Relaxed crystal structures

LiCrTe2 (P-6m2), relaxed in r2SCAN:
{"group": "P-6m2", "cell": {"a": 3.905, "c": 7.343}, "sites": [["Cr", "1a", 0, 0, 0], ["Li", "1b", 0, 0, 0.5], ["Te", "2h", "1/3", "2/3", 0.2259]]}

MnZrSe2 (P-6m2), relaxed in revTPSS:
{"group": "P-6m2", "cell": {"a": 3.603, "c": 6.911}, "sites": [["Zr", "1a", 0, 0, 0], ["Mn", "1b", 0, 0, 0.5], ["Se", "2h", "1/3", "2/3", 0.255]]}

MnTiSe2 (P-6m2), relaxed in r2SCAN:
{"group": "P-6m2", "cell": {"a": 3.57, "c": 6.759}, "sites": [["Ti", "1a", 0, 0, 0], ["Mn", "1b", 0, 0, 0.5], ["Se", "2h", "1/3", "2/3", 0.2421]]}

MnTiS2 (P-6m2), relaxed in r2SCAN:
{"group": "P-6m2", "cell": {"a": 3.381, "c": 6.411}, "sites": [["Ti", "1a", 0, 0, 0], ["Mn", "1b", 0, 0, 0.5], ["S", "2h", "1/3", "2/3", 0.2405]]}

MnTiTe2 (P-6m2), relaxed in r2SCAN:
{"group": "P-6m2", "cell": {"a": 3.862, "c": 7.307}, "sites": [["Ti", "1a", 0, 0, 0], ["Mn", "1b", 0, 0, 0.5], ["Te", "2h", "1/3", "2/3", 0.2427]]}
